Relaxed crystal structures

Zn2Sn2SbAs3 (C2), relaxed in r2SCANh:
{"group": "C2", "cell": {"a": 13.349, "b": 5.962, "c": 5.974, "beta": 116.47}, "sites": [["Zn", "4c", 0.131, 0, 0.8673], ["Sn", "4c", 0.1278, 0.4764, 0.3875], ["Sb", "2a", 0, 0.7654, 0], ["As", "2b", 0, 0.2133, 0.5], ["As", "4c", 0.2498, 0.7373, 0.7687]]}

MgSiAs2 (I-42d), no spin, relaxed in r2SCAN+rVV10:
{"group": "I-42d", "cell": {"a": 5.912, "c": 10.587}, "sites": [["Mg", "4a", 0, 0, 0], ["Si", "4b", 0, 0, 0.5], ["As", "8d", 0.2862, 0.25, 0.125]]}
